Relaxed structures: P63/mmc Ti(0001) on P6222 NbSi2(10-11)

15 cells of Ti(0001) on 3 of NbSi2(10-11), with [2-750] along [1-10-1]; the film is strained by +2.1% and −2.0% in the plane and −0.2% along its normal. The learned potential PET-MAD placed the film on the substrate, for up to three pairs of terminations. DFT then relaxed up to 6 Å on each side of the interface, with the rest of the substrate held and the rest of the film rigid, and the same atoms of each slab alone.

The interface (Nb36Si72Ti75), relaxed in r2SCAN+rVV10:
183
Lattice="-7.1768 -7.7722 0 7.1768 -7.7722 0 0 0 38.4" pbc="T T F"
Si 0.012 -13.28 7.245
Si -2.38 -5.508 7.245
Si 2.405 -5.508 7.245
Si -3.515 -10.294 7.773
Si 1.269 -10.294 7.773
Nb -3.609 -7.737 7.813
Nb 1.176 -7.737 7.813
Nb 5.96 -7.737 7.813
Si -1.123 -2.522 7.773
Nb -2.38 -12.574 8.315
Nb 2.405 -12.574 8.315
Nb 0.013 -4.802 8.315
Si -6.013 -7.031 8.722
Si -1.228 -7.031 8.722
Si 3.556 -7.031 8.722
Nb -1.178 -9.582 8.899
Nb 3.607 -9.582 8.899
Nb 1.214 -1.81 8.899
Si 0.012 -11.861 9.291
Si -2.38 -4.088 9.291
Si 2.404 -4.088 9.291
Si -1.128 -14.07 10.015
Si -3.52 -6.298 10.015
Si 1.265 -6.298 10.015
Si -3.53 -8.858 10.067
Si 1.255 -8.858 10.067
Si 6.039 -8.858 10.067
Si -2.379 -11.058 10.652
Si 2.405 -11.058 10.652
Si 0.013 -3.286 10.652
Si -6.039 -8.122 11.144
Si -1.254 -8.122 11.144
Si 3.53 -8.122 11.144
Nb 1.201 -13.283 11.179
Nb -1.191 -5.51 11.179
Nb 3.593 -5.51 11.179
Nb -4.789 -10.335 11.781
Nb -0.005 -10.335 11.781
Nb 4.78 -10.335 11.781
Si -1.248 -12.546 12.381
Nb -3.591 -7.374 12.369
Nb 1.194 -7.374 12.369
Nb 5.979 -7.374 12.369
Si -3.64 -4.774 12.381
Si 1.145 -4.774 12.381
Si -2.392 -9.634 12.869
Si 2.392 -9.634 12.869
Si 0 -1.862 12.869
Si 1.253 -11.839 13.481
Si -5.924 -6.623 13.536
Si -1.14 -6.623 13.536
Si 3.645 -6.623 13.536
Si -1.14 -4.067 13.481
Si 3.645 -4.067 13.481
Si -4.785 -8.828 14.148
Si 0 -8.828 14.148
Si 4.785 -8.828 14.148
Si -1.253 -13.694 14.649
Si -3.645 -5.922 14.649
Si 1.14 -5.922 14.649
Nb -1.196 -11.086 14.677
Nb 3.588 -11.086 14.677
Nb 1.196 -3.313 14.677
Nb -2.385 -8.127 15.268
Nb 2.39 -8.123 15.273
Nb 0.002 -0.349 15.269
Si 1.147 -10.316 15.841
Nb -1.195 -5.19 15.844
Si -1.241 -2.571 15.842
Nb 1.177 -12.96 15.856
Si -3.639 -10.346 15.86
Nb 3.571 -5.182 15.857
Si -4.785 -7.413 16.386
Si 0.015 -7.426 16.432
Si 4.776 -7.394 16.383
Si -1.129 -9.611 17.017
Si 3.659 -9.6 16.971
Si -3.525 -4.422 17.026
Si 1.253 -1.847 16.993
Si -1.184 -12.21 17.063
Si 1.258 -4.433 17.056
Si -2.388 -6.608 17.7
Si 2.406 -6.63 17.737
Si 0.03 -14.359 17.77
Si 1.079 -11.503 17.995
Nb -3.567 -8.893 18.116
Nb 5.989 -8.839 18.094
Si -1.236 -3.712 18.109
Si -3.65 -11.518 18.186
Nb 1.221 -8.915 18.26
Nb -0.014 -5.894 18.789
Nb -4.768 -5.845 18.834
Nb 4.78 -5.933 18.851
Nb 3.641 -10.695 19.241
Nb -1.225 -10.749 19.333
Nb 1.16 -2.969 19.32
Si -5.923 -8.139 19.473
Si -1.314 -8.127 19.493
Si 3.528 -8.15 19.603
Si -2.356 -5.204 19.88
Si 2.403 -5.188 20.042
Si -0.107 -13.081 20.169
Si -1.168 -2.37 20.237
Si 1.324 -10.963 20.258
Si -3.672 -10.155 20.384
Si 5.934 -7.665 20.408
Si -3.551 -7.613 20.37
Si 1.098 -7.498 20.395
Ti -0.539 -9.239 21.817
Ti 2.272 -9.166 21.832
Ti -5.334 -6.508 21.839
Ti -2.254 -11.763 21.882
Ti -1.769 -6.674 21.95
Ti 3.633 -6.638 21.853
Ti -3.729 -4.045 21.882
Ti -0.788 -4.03 21.999
Ti 0.565 -1.318 21.95
Ti 2.174 -3.68 22.184
Ti 4.881 -9.172 22.262
Ti 0.468 -11.742 22.39
Ti 0.93 -6.164 22.392
Ti -0.842 -14.202 22.467
Ti -3.473 -8.899 22.552
Ti -3.63 -5.726 24.143
Ti 2.156 -10.642 24.34
Ti 0.718 -8.238 24.295
Ti 0.607 -2.936 24.303
Ti -0.899 -10.625 24.384
Ti -5.25 -8.067 24.389
Ti 3.473 -7.99 24.359
Ti -0.813 -5.456 24.422
Ti 4.931 -5.406 24.407
Ti -2.25 -3.042 24.364
Ti 0.764 -13.296 24.51
Ti -3.656 -10.716 24.529
Ti 6.348 -8.224 24.466
Ti -2.001 -7.993 24.461
Ti 2.188 -5.408 24.505
Ti -0.774 -14.227 26.696
Ti -2.209 -11.636 26.696
Ti 0.661 -11.636 26.696
Ti 3.532 -11.636 26.696
Ti -3.645 -9.045 26.696
Ti -0.774 -9.045 26.696
Ti 2.097 -9.045 26.696
Ti 4.968 -9.045 26.696
Ti -5.08 -6.455 26.696
Ti -2.209 -6.455 26.696
Ti 0.662 -6.455 26.696
Ti 3.532 -6.455 26.696
Ti -0.774 -3.864 26.696
Ti 2.097 -3.864 26.696
Ti 0.661 -1.273 26.696
Ti 0.662 -13.257 29.05
Ti -3.644 -10.666 29.05
Ti -0.773 -10.666 29.05
Ti 2.098 -10.666 29.05
Ti -5.079 -8.075 29.05
Ti -2.209 -8.075 29.05
Ti 0.662 -8.075 29.05
Ti 3.533 -8.075 29.05
Ti 6.404 -8.075 29.05
Ti -3.644 -5.485 29.05
Ti -0.773 -5.485 29.05
Ti 2.098 -5.485 29.05
Ti 4.968 -5.485 29.05
Ti -2.209 -2.894 29.05
Ti 0.662 -2.894 29.05
Ti -0.781 -14.192 31.219
Ti -2.216 -11.601 31.219
Ti 0.654 -11.601 31.219
Ti 3.525 -11.601 31.219
Ti -3.652 -9.01 31.219
Ti -0.781 -9.01 31.219
Ti 2.09 -9.01 31.219
Ti 4.96 -9.01 31.219
Ti -5.087 -6.42 31.219
Ti -2.216 -6.42 31.219
Ti 0.654 -6.42 31.219
Ti 3.525 -6.42 31.219
Ti -0.781 -3.829 31.219
Ti 2.09 -3.829 31.219
Ti 0.654 -1.238 31.219

The strained slab of P63/mmc Ti(0001) alone (Ti75), relaxed in r2SCAN+rVV10:
75
Lattice="-7.1768 -7.7722 0 7.1768 -7.7722 0 0 0 22.4" pbc="T T F"
Ti -0.811 -14.185 6.705
Ti -2.244 -11.594 6.705
Ti 0.626 -11.593 6.706
Ti 3.496 -11.595 6.706
Ti -3.679 -9.003 6.704
Ti -0.808 -9.003 6.706
Ti 2.062 -9.002 6.707
Ti 4.933 -9.001 6.704
Ti -5.113 -6.412 6.704
Ti -2.245 -6.415 6.707
Ti 0.625 -6.412 6.704
Ti 3.498 -6.412 6.708
Ti -0.809 -3.822 6.707
Ti 2.059 -3.821 6.704
Ti 0.626 -1.232 6.707
Ti 0.628 -13.245 8.845
Ti -3.68 -10.654 8.845
Ti -0.809 -10.653 8.847
Ti 2.062 -10.653 8.847
Ti -5.114 -8.062 8.846
Ti -2.244 -8.065 8.847
Ti 0.627 -8.06 8.846
Ti 3.499 -8.063 8.847
Ti 6.368 -8.062 8.847
Ti -3.679 -5.471 8.848
Ti -0.808 -5.472 8.847
Ti 2.061 -5.471 8.846
Ti 4.934 -5.47 8.848
Ti -2.244 -2.88 8.846
Ti 0.627 -2.881 8.848
Ti -0.808 -14.217 11.201
Ti -2.244 -11.626 11.201
Ti 0.627 -11.626 11.201
Ti 3.498 -11.626 11.201
Ti -3.679 -9.036 11.201
Ti -0.808 -9.036 11.201
Ti 2.062 -9.036 11.201
Ti 4.933 -9.036 11.201
Ti -5.114 -6.445 11.201
Ti -2.244 -6.445 11.201
Ti 0.627 -6.445 11.201
Ti 3.498 -6.445 11.201
Ti -0.808 -3.854 11.201
Ti 2.062 -3.854 11.201
Ti 0.627 -1.263 11.201
Ti 0.628 -13.247 13.555
Ti -3.678 -10.656 13.555
Ti -0.808 -10.656 13.555
Ti 2.063 -10.656 13.555
Ti -5.114 -8.066 13.555
Ti -2.243 -8.066 13.555
Ti 0.628 -8.066 13.555
Ti 3.498 -8.066 13.555
Ti 6.369 -8.066 13.555
Ti -3.678 -5.475 13.555
Ti -0.808 -5.475 13.555
Ti 2.063 -5.475 13.555
Ti 4.934 -5.475 13.555
Ti -2.243 -2.884 13.555
Ti 0.628 -2.884 13.555
Ti -0.816 -14.182 15.724
Ti -2.251 -11.591 15.724
Ti 0.62 -11.591 15.724
Ti 3.491 -11.591 15.724
Ti -3.686 -9.001 15.724
Ti -0.815 -9.001 15.724
Ti 2.055 -9.001 15.724
Ti 4.926 -9.001 15.724
Ti -5.122 -6.41 15.724
Ti -2.251 -6.41 15.724
Ti 0.62 -6.41 15.724
Ti 3.491 -6.41 15.724
Ti -0.815 -3.819 15.724
Ti 2.055 -3.819 15.724
Ti 0.62 -1.229 15.724

The interface (Nb36Si72Ti75), relaxed in r2SCAN+rVV10:
183
Lattice="-7.1768 -7.7722 0 7.1768 -7.7722 0 0 0 38.4" pbc="T T F"
Si -5.947 -7.399 7.13
Si -1.162 -7.399 7.13
Si 3.622 -7.399 7.13
Si 0.001 -13.117 7.526
Si -2.391 -5.344 7.526
Si 2.394 -5.344 7.526
Si -3.501 -10.288 8.122
Si 1.284 -10.288 8.122
Nb -3.586 -7.723 8.13
Nb 1.199 -7.723 8.13
Nb 5.983 -7.723 8.13
Si -1.109 -2.516 8.122
Nb -2.379 -12.586 8.627
Nb 2.405 -12.586 8.627
Nb 0.013 -4.814 8.627
Nb -1.168 -9.535 9.242
Nb 3.617 -9.535 9.242
Nb 1.224 -1.763 9.242
Si -6.034 -6.967 9.439
Si -1.249 -6.967 9.439
Si 3.535 -6.967 9.439
Si 0.01 -11.823 9.688
Si -2.382 -4.051 9.688
Si 2.402 -4.051 9.688
Si -1.141 -14.044 10.369
Si -3.523 -8.845 10.422
Si 1.261 -8.845 10.422
Si 6.046 -8.845 10.422
Si -3.533 -6.272 10.369
Si 1.252 -6.272 10.369
Si -2.373 -11.041 10.995
Si 2.412 -11.041 10.995
Si 0.019 -3.269 10.995
Nb 1.192 -13.268 11.566
Si -6.038 -8.151 11.58
Si -1.254 -8.151 11.58
Si 3.531 -8.151 11.58
Nb -1.2 -5.496 11.566
Nb 3.584 -5.496 11.566
Nb -4.784 -10.336 12.146
Nb 0 -10.336 12.146
Nb 4.785 -10.336 12.146
Si -1.253 -12.541 12.75
Nb -3.588 -7.377 12.722
Nb 1.196 -7.377 12.722
Nb 5.981 -7.377 12.722
Si -3.645 -4.769 12.75
Si 1.14 -4.769 12.75
Si -2.392 -9.634 13.251
Si 2.392 -9.634 13.251
Si 0 -1.862 13.251
Si 1.253 -11.839 13.863
Si -5.924 -6.623 13.918
Si -1.14 -6.623 13.918
Si 3.645 -6.623 13.918
Si -1.14 -4.067 13.863
Si 3.645 -4.067 13.863
Si -4.785 -8.828 14.53
Si 0 -8.828 14.53
Si 4.785 -8.828 14.53
Si -1.253 -13.694 15.031
Si -3.645 -5.922 15.031
Si 1.14 -5.922 15.031
Nb -1.196 -11.086 15.059
Nb 3.588 -11.086 15.059
Nb 1.196 -3.313 15.059
Nb -2.38 -8.124 15.646
Nb 2.395 -8.125 15.643
Nb -0.003 -0.352 15.639
Nb 1.18 -12.958 16.199
Si -3.647 -10.34 16.243
Si 1.145 -10.3 16.176
Nb -1.198 -5.189 16.23
Nb 3.572 -5.2 16.256
Si -1.243 -2.53 16.273
Si 4.789 -7.45 16.795
Si -4.79 -7.402 16.755
Si 0.01 -7.438 16.788
Si -1.157 -12.245 17.423
Si -1.134 -9.626 17.395
Si 3.645 -9.602 17.382
Si -3.531 -4.449 17.418
Si 1.256 -4.415 17.45
Si 1.264 -1.803 17.386
Si -0.004 -14.438 18.012
Si 2.341 -6.652 18.12
Si -2.33 -6.618 18.134
Si 1.119 -11.485 18.255
Nb -3.549 -8.824 18.45
Si -1.263 -3.743 18.417
Si -3.592 -11.453 18.561
Nb 1.193 -8.93 18.585
Nb 5.923 -8.892 18.71
Nb 4.725 -5.96 19.137
Nb -4.782 -5.901 19.196
Nb 0.022 -5.87 19.279
Nb 3.541 -10.76 19.638
Nb -1.14 -10.826 19.704
Nb 1.25 -2.857 19.67
Si -1.11 -8.219 19.981
Si 3.406 -8.156 19.96
Si 2.377 -5.154 20.158
Si -0.163 -13.477 20.254
Si -5.461 -8.172 20.289
Si -2.454 -5.26 20.264
Si 1.241 -11.532 20.523
Si -1.162 -2.926 20.645
Si -3.396 -9.859 20.65
Ti -3.232 -7.256 21.714
Ti 1.33 -9.313 21.77
Ti 5.475 -6.788 21.968
Ti -3.181 -11.985 22.086
Ti 4.265 -9.357 22.119
Ti -0.412 -6.825 22.118
Ti 0.946 -4.207 22.129
Ti -0.033 -1.333 22.118
Ti 2.611 -6.745 22.163
Ti -5.968 -6.569 22.24
Ti 2.825 -12.158 22.25
Ti -1.563 -9.434 22.344
Ti -0.245 -11.9 22.451
Ti -4.7 -9.465 22.631
Ti -1.739 -4.376 22.573
Ti 2.666 -10.312 24.339
Ti 1.152 -7.811 24.31
Ti -1.776 -12.993 24.413
Ti 4.085 -7.74 24.393
Ti 6.946 -7.694 24.439
Ti 2.618 -5.062 24.433
Ti -3.005 -10.446 24.542
Ti -0.149 -10.222 24.539
Ti -1.76 -7.701 24.456
Ti -4.606 -7.635 24.522
Ti -0.149 -5.281 24.545
Ti -1.689 -2.469 24.537
Ti 1.173 -12.873 24.62
Ti -3.176 -5.27 24.555
Ti 1.052 -2.688 24.575
Ti -3.124 -11.97 26.789
Ti -0.254 -11.97 26.789
Ti 2.617 -11.97 26.789
Ti -4.56 -9.379 26.789
Ti -1.689 -9.379 26.789
Ti 1.182 -9.379 26.789
Ti 4.053 -9.379 26.789
Ti -5.995 -6.788 26.789
Ti -3.124 -6.788 26.789
Ti -0.254 -6.788 26.789
Ti 2.617 -6.788 26.789
Ti 5.488 -6.788 26.789
Ti -1.689 -4.198 26.789
Ti 1.182 -4.198 26.789
Ti -0.254 -1.607 26.789
Ti -1.688 -12.94 29.143
Ti 1.183 -12.94 29.143
Ti -3.124 -10.349 29.143
Ti -0.253 -10.349 29.143
Ti 2.618 -10.349 29.143
Ti -4.559 -7.758 29.143
Ti -1.688 -7.758 29.143
Ti 1.183 -7.758 29.143
Ti 4.053 -7.758 29.143
Ti 6.924 -7.758 29.143
Ti -3.124 -5.168 29.143
Ti -0.253 -5.168 29.143
Ti 2.618 -5.168 29.143
Ti -1.688 -2.577 29.143
Ti 1.183 -2.577 29.143
Ti -3.131 -12.005 31.312
Ti -0.261 -12.005 31.312
Ti 2.61 -12.005 31.312
Ti -4.567 -9.414 31.312
Ti -1.696 -9.414 31.312
Ti 1.175 -9.414 31.312
Ti 4.045 -9.414 31.312
Ti -6.002 -6.823 31.312
Ti -3.131 -6.823 31.312
Ti -0.261 -6.823 31.312
Ti 2.61 -6.823 31.312
Ti 5.481 -6.823 31.312
Ti -1.696 -4.233 31.312
Ti 1.175 -4.233 31.312
Ti -0.261 -1.642 31.312

The interface (Nb36Si72Ti75), relaxed in r2SCAN+rVV10:
183
Lattice="-7.1768 -7.7722 0 7.1768 -7.7722 0 0 0 38.4" pbc="T T F"
Si -1.923 -10.37 7.193
Si 2.862 -10.37 7.193
Si 0.47 -2.597 7.193
Si -5.941 -8.088 7.309
Si -1.157 -8.088 7.309
Si 3.628 -8.088 7.309
Si 0.146 -13.418 7.858
Si -2.247 -5.646 7.858
Si 2.538 -5.646 7.858
Nb -3.556 -7.783 8.426
Nb 1.229 -7.783 8.426
Nb 6.013 -7.783 8.426
Si -3.694 -10.316 8.638
Si 1.091 -10.316 8.638
Si -1.301 -2.544 8.638
Nb -2.355 -12.518 8.932
Nb 2.43 -12.518 8.932
Nb 0.038 -4.746 8.932
Si -5.968 -6.978 9.627
Si -1.184 -6.978 9.627
Si 3.601 -6.978 9.627
Nb -1.178 -9.56 9.668
Nb 3.606 -9.56 9.668
Nb 1.214 -1.788 9.668
Si -0.002 -11.895 10.06
Si -2.394 -4.122 10.06
Si 2.391 -4.122 10.06
Si -1.134 -14.059 10.69
Si -3.526 -6.287 10.69
Si 1.258 -6.287 10.69
Si -3.513 -8.823 10.793
Si 1.271 -8.823 10.793
Si 6.056 -8.823 10.793
Si -2.398 -11.052 11.372
Si 2.387 -11.052 11.372
Si -0.006 -3.28 11.372
Nb 1.2 -13.279 11.91
Si -6.039 -8.125 11.915
Si -1.255 -8.125 11.915
Si 3.53 -8.125 11.915
Nb -1.192 -5.507 11.91
Nb 3.593 -5.507 11.91
Nb -4.785 -10.336 12.491
Nb 0 -10.336 12.491
Nb 4.785 -10.336 12.491
Si -1.253 -12.541 13.103
Nb -3.588 -7.377 13.075
Nb 1.196 -7.377 13.075
Nb 5.981 -7.377 13.075
Si -3.645 -4.769 13.103
Si 1.14 -4.769 13.103
Si -2.392 -9.634 13.604
Si 2.392 -9.634 13.604
Si 0 -1.862 13.604
Si 1.253 -11.839 14.216
Si -1.14 -4.067 14.216
Si 3.645 -4.067 14.216
Si -5.924 -6.623 14.272
Si -1.14 -6.623 14.272
Si 3.645 -6.623 14.272
Si -4.785 -8.828 14.883
Si 0 -8.828 14.883
Si 4.785 -8.828 14.883
Si -1.258 -13.691 15.387
Nb -1.2 -11.084 15.403
Nb 3.591 -11.099 15.402
Si -3.645 -5.934 15.387
Si 1.135 -5.922 15.39
Nb 1.195 -3.306 15.416
Nb -2.389 -8.14 15.996
Nb 2.385 -8.13 15.968
Nb -0.005 -0.359 15.974
Nb 1.202 -12.964 16.599
Si -3.65 -10.307 16.641
Si 1.151 -10.342 16.625
Nb -1.197 -5.177 16.579
Nb 3.59 -5.155 16.62
Si -1.25 -2.559 16.63
Si -4.776 -7.465 17.131
Si 0.014 -7.439 17.116
Si 4.783 -7.433 17.103
Si -1.098 -12.163 17.744
Si -1.105 -9.603 17.725
Si 3.64 -9.607 17.664
Si 1.234 -1.833 17.72
Si -3.513 -4.429 17.776
Si 1.25 -4.415 17.771
Si -0.069 -14.442 18.369
Si -2.375 -6.695 18.356
Si 2.383 -6.674 18.377
Si -3.647 -11.366 18.95
Nb 1.242 -8.887 18.917
Nb 5.919 -8.89 18.948
Si 1.176 -11.48 18.959
Si -1.269 -3.714 18.956
Nb -3.616 -8.847 19.116
Nb -4.827 -5.991 19.429
Nb 4.734 -5.821 19.44
Nb 0.006 -5.896 19.507
Nb -1.139 -10.748 19.995
Nb 3.587 -10.689 19.959
Nb 1.062 -2.93 19.987
Si -1.149 -8.155 20.145
Si -6.164 -8.106 20.142
Si 3.631 -8.064 20.131
Si 2.275 -5.178 20.306
Si -0.036 -13.121 20.445
Si -2.538 -5.412 20.388
Ti 1.961 -11.868 21.831
Ti -3.486 -11.615 21.841
Ti 0.725 -9.228 21.914
Ti 5.215 -6.806 22.035
Ti -1.663 -3.846 22.036
Ti -0.548 -1.4 21.995
Ti -4.863 -9.176 22.098
Ti -3.53 -6.781 22.238
Ti 2.419 -6.782 22.201
Ti -0.756 -6.607 22.231
Ti 3.711 -9.389 22.341
Ti -2.081 -9.198 22.271
Ti 0.969 -4.288 22.343
Ti 0.874 -14.454 22.381
Ti -0.795 -11.836 22.475
Ti 0.855 -7.644 24.335
Ti -3.473 -4.878 24.282
Ti -3.489 -10.344 24.379
Ti 2.129 -10.276 24.369
Ti 6.522 -7.662 24.436
Ti 0.839 -2.376 24.407
Ti -2.135 -12.925 24.465
Ti 0.905 -12.824 24.51
Ti -0.615 -10.076 24.51
Ti -4.884 -7.711 24.511
Ti -2.067 -7.61 24.529
Ti 3.701 -7.644 24.515
Ti -0.667 -5.068 24.499
Ti 2.308 -5.115 24.522
Ti -1.94 -2.498 24.461
Ti 0.827 -14.46 26.749
Ti -0.608 -11.869 26.749
Ti 2.263 -11.869 26.749
Ti -4.914 -9.279 26.749
Ti -2.043 -9.279 26.749
Ti 0.827 -9.279 26.749
Ti 3.698 -9.279 26.749
Ti -3.479 -6.688 26.749
Ti -0.608 -6.688 26.749
Ti 2.263 -6.688 26.749
Ti 5.134 -6.688 26.749
Ti -2.043 -4.097 26.749
Ti 0.827 -4.097 26.749
Ti 3.698 -4.097 26.749
Ti -0.608 -1.506 26.749
Ti -2.043 -12.839 29.104
Ti 0.828 -12.839 29.104
Ti -3.478 -10.248 29.104
Ti -0.607 -10.248 29.104
Ti 2.264 -10.248 29.104
Ti -4.913 -7.658 29.104
Ti -2.043 -7.658 29.104
Ti 0.828 -7.658 29.104
Ti 3.699 -7.658 29.104
Ti 6.57 -7.658 29.104
Ti -3.478 -5.067 29.104
Ti -0.607 -5.067 29.104
Ti 2.264 -5.067 29.104
Ti -2.043 -2.476 29.104
Ti 0.828 -2.476 29.104
Ti 0.82 -14.495 31.273
Ti -0.615 -11.904 31.273
Ti 2.256 -11.904 31.273
Ti -4.921 -9.313 31.273
Ti -2.05 -9.313 31.273
Ti 0.82 -9.313 31.273
Ti 3.691 -9.313 31.273
Ti -3.486 -6.723 31.273
Ti -0.615 -6.723 31.273
Ti 2.256 -6.723 31.273
Ti 5.127 -6.723 31.273
Ti -2.05 -4.132 31.273
Ti 0.82 -4.132 31.273
Ti 3.691 -4.132 31.273
Ti -0.615 -1.541 31.273
